Relaxed surfaces of YS (Fm-3m)

Miller indices refer to the conventional cell with roughly a = 5.5 Å. A slab's termination, or an adsorbate's site, needn't be the most stable one. Unless it was free, the lattice is the bulk crystal's, which may come from another functional.

A (100) slab (5 S and 5 Y atoms), relaxed in r2SCAN+rVV10:
10
Lattice="3.895 0 0 0 3.895 0 0 0 26.3167" pbc="T T F"
S 1.947 1.947 7.44
Y 0 0 7.821
Y 1.947 1.947 10.299
S 0 0 10.459
Y 0 0 13.158
S 1.947 1.947 13.158
S 0 0 15.858
Y 1.947 1.947 16.017
Y 0 0 18.496
S 1.947 1.947 18.877
